Relaxed surfaces of VZnO2 (R-3m)

Miller indices refer to the conventional cell with roughly a = 3.0 Å, c = 15.3 Å. A slab's termination, or an adsorbate's site, needn't be the most stable one. Unless it was free, the lattice is the bulk crystal's, which may come from another functional.

A (0001) slab (48 O, 24 V and 24 Zn atoms), relaxed in r2SCAN with the first 32 atoms held:
96
Lattice="5.9315 0 0 -0.0035 10.4242 0 0 0 28.56" pbc="T T F"
Zn 1.485 0.92 12.359
Zn 4.45 0.92 12.359
Zn 0.001 3.526 12.359
Zn 2.967 3.526 12.359
Zn 1.483 6.132 12.359
Zn 4.448 6.132 12.359
Zn -0.001 8.738 12.359
Zn 2.965 8.738 12.359
O 2.921 1.781 13.598
O 5.886 1.781 13.598
O 1.531 4.387 13.598
O 4.496 4.387 13.598
O 2.919 6.993 13.598
O 5.885 6.993 13.598
O 1.529 9.599 13.598
O 4.494 9.599 13.598
V 0.074 0.062 14.899
V 3.039 0.062 14.899
V 1.413 2.668 14.899
V 4.379 2.668 14.899
V 0.072 5.274 14.899
V 3.038 5.274 14.899
V 1.411 7.88 14.899
V 4.377 7.88 14.899
O 1.532 0.948 16.201
O 4.498 0.948 16.201
O 2.92 3.554 16.201
O 5.886 3.554 16.201
O 1.53 6.16 16.201
O 4.496 6.16 16.201
O 2.918 8.766 16.201
O 5.884 8.766 16.201
Zn 4.11 0.146 6.823
Zn 1.908 1.59 6.81
Zn 0.22 3.911 6.818
Zn 2.916 3.935 6.757
Zn 4.467 5.952 6.791
Zn 1.41 6.251 6.797
Zn 2.972 8.261 6.824
Zn 5.675 8.302 6.851
O 1.522 0.937 8.682
O 4.48 0.881 8.675
O 0.033 3.479 8.808
O 3.004 3.479 8.817
O 5.88 8.736 8.844
O 2.921 8.75 8.847
O 4.371 6.045 8.905
O 1.404 6.062 8.903
V 0.043 1.727 9.761
V 3.038 1.735 9.779
V 1.476 4.36 9.811
V 4.44 4.351 9.802
V 2.924 7.006 9.829
V 5.889 7.007 9.824
V 1.453 9.703 9.755
V 4.428 9.686 9.804
O 0.038 0.085 11.117
O 2.994 0.086 11.12
O 1.519 2.65 11.103
O 4.49 2.652 11.108
O 2.946 5.244 11.142
O 5.909 5.252 11.14
O 1.451 7.912 11.129
O 4.42 7.907 11.133
Zn 0.011 1.809 17.441
Zn 2.976 1.809 17.441
Zn 1.476 4.415 17.44
Zn 4.441 4.415 17.44
Zn 0.009 7.021 17.44
Zn 2.975 7.021 17.44
Zn 1.474 9.627 17.441
Zn 4.44 9.627 17.441
O 0.005 0.058 18.673
O 2.971 0.058 18.673
O 1.483 2.664 18.673
O 4.448 2.664 18.673
O 0.003 5.27 18.673
O 2.969 5.27 18.673
O 1.481 7.876 18.673
O 4.447 7.876 18.673
V 1.479 0.933 20.049
V 4.444 0.933 20.049
V 0.008 3.539 20.049
V 2.974 3.539 20.049
V 1.477 6.145 20.049
V 4.443 6.145 20.049
V 0.006 8.751 20.049
V 2.972 8.751 20.049
O 0.018 1.851 20.849
O 2.984 1.851 20.849
O 1.469 4.457 20.849
O 4.435 4.457 20.849
O 0.016 7.063 20.849
O 2.982 7.063 20.849
O 1.467 9.669 20.849
O 4.433 9.669 20.849

A (1 0 -1 10) slab (72 O, 36 V and 36 Zn atoms), relaxed in r2SCAN:
144
Lattice="11.5908 0 0 -5.4821 10.3194 0 0 0 26.4783" pbc="T T F"
O 7.693 4.203 7.5
O -0.843 9.363 7.5
O 6.03 1.623 7.587
O -2.506 6.782 7.587
Zn 2.07 2.332 7.697
Zn 3.531 4.915 7.654
Zn 5.124 7.491 7.697
Zn -5.006 10.074 7.654
V -2.244 4.943 8.048
V 0.81 10.103 8.048
V 7.805 2.353 8.099
V -0.732 7.513 8.099
Zn -0.235 1.958 8.361
Zn 1.279 4.514 8.435
Zn 2.82 7.119 8.36
Zn 4.333 9.673 8.435
O 8.196 0.374 8.601
O 9.761 2.994 8.569
O -0.34 5.534 8.602
O 1.224 8.154 8.569
O 3.396 1.494 8.805
O 4.871 4.115 8.773
O 6.451 6.654 8.805
O -3.666 9.274 8.773
V 5.23 2.241 9.222
V 6.769 4.704 9.193
V -3.306 7.401 9.222
V -1.768 9.863 9.193
O 5.647 0.247 9.938
O 8.701 5.407 9.938
O 7.23 2.791 9.994
O -1.307 7.951 9.994
O 0.609 1.435 10.191
O 2.173 3.943 10.215
O 3.663 6.595 10.189
O 5.227 9.102 10.215
Zn 7.753 0.639 10.543
Zn 9.297 3.183 10.485
Zn -0.784 5.799 10.543
Zn 0.761 8.343 10.486
V 2.499 2.004 10.599
V 4.038 4.648 10.615
V 5.553 7.163 10.599
V -4.499 9.808 10.615
O 2.971 0.032 11.244
O 4.502 2.617 11.235
O 6.025 5.191 11.244
O -4.035 7.777 11.235
O -0.618 3.914 11.347
O 2.437 9.074 11.347
O 9.505 1.354 11.401
O 0.968 6.514 11.402
Zn 4.94 0.589 11.867
V -0.136 1.998 11.948
Zn 6.448 3.173 11.883
Zn 7.994 5.748 11.867
V 2.919 7.156 11.948
Zn -2.089 8.333 11.883
V 1.338 4.5 11.962
V 4.392 9.66 11.962
O 6.866 1.162 12.527
O -1.67 6.321 12.528
O 8.333 3.782 12.554
O 3.316 5.134 12.632
O -0.204 8.942 12.554
O -5.22 10.294 12.632
O 1.841 2.498 12.657
O 4.896 7.658 12.657
Zn 2.213 0.502 13.239
V 8.782 1.845 13.243
Zn 3.741 3.082 13.239
V -1.3 4.317 13.234
Zn 5.268 5.661 13.239
V 0.245 7.005 13.244
Zn 6.795 8.241 13.239
V 1.753 9.478 13.235
O 4.165 1.029 13.847
O 5.64 3.665 13.821
O 7.219 6.189 13.846
O -2.897 8.825 13.821
O -0.851 2.381 13.924
O 2.202 7.54 13.924
O 0.615 5.002 13.951
O 3.67 10.161 13.951
V 6.144 1.663 14.517
V 7.616 4.166 14.53
V -2.393 6.823 14.516
V -0.919 9.325 14.53
Zn 11.078 0.414 14.612
Zn 1.033 2.99 14.595
Zn 2.541 5.574 14.611
Zn 4.087 8.15 14.595
O 8.099 2.249 15.131
O -2.023 4.809 15.076
O -0.437 7.409 15.132
O 1.03 9.968 15.078
O 1.456 0.972 15.235
O 2.98 3.546 15.244
O 4.51 6.132 15.235
O 6.034 8.706 15.243
Zn 8.265 0.364 15.935
V 3.443 1.515 15.863
V 4.983 4.16 15.88
Zn -0.271 5.524 15.935
V 6.498 6.674 15.863
V -3.554 9.319 15.879
Zn 9.775 2.98 15.993
Zn 1.239 8.14 15.993
O 5.308 2.221 16.263
O 6.873 4.728 16.289
O -3.228 7.38 16.263
O -1.664 9.888 16.288
O 10.371 0.756 16.54
O 0.251 3.372 16.484
O 1.835 5.916 16.54
O 3.306 8.531 16.484
V 0.713 1.459 17.285
V 2.251 3.922 17.256
V 3.767 6.619 17.285
V 5.305 9.082 17.256
O 2.611 2.049 17.705
O 4.085 4.669 17.673
O 5.665 7.208 17.705
O -4.451 9.829 17.673
O 7.822 0.629 17.877
O 9.312 3.168 17.909
O -0.715 5.789 17.877
O 0.775 8.328 17.909
Zn 6.203 1.65 18.043
Zn -2.334 6.809 18.044
Zn 7.716 4.204 18.118
Zn -0.821 9.364 18.117
V 9.725 1.22 18.43
V -0.324 3.81 18.379
V 1.189 6.379 18.43
V 2.731 8.97 18.379
Zn 3.951 1.249 18.824
Zn 5.411 3.832 18.781
Zn 7.004 6.407 18.824
Zn -3.125 8.991 18.781
O 1.451 4.54 18.891
O 4.505 9.7 18.892
O -0.212 1.96 18.978
O 2.842 7.12 18.978
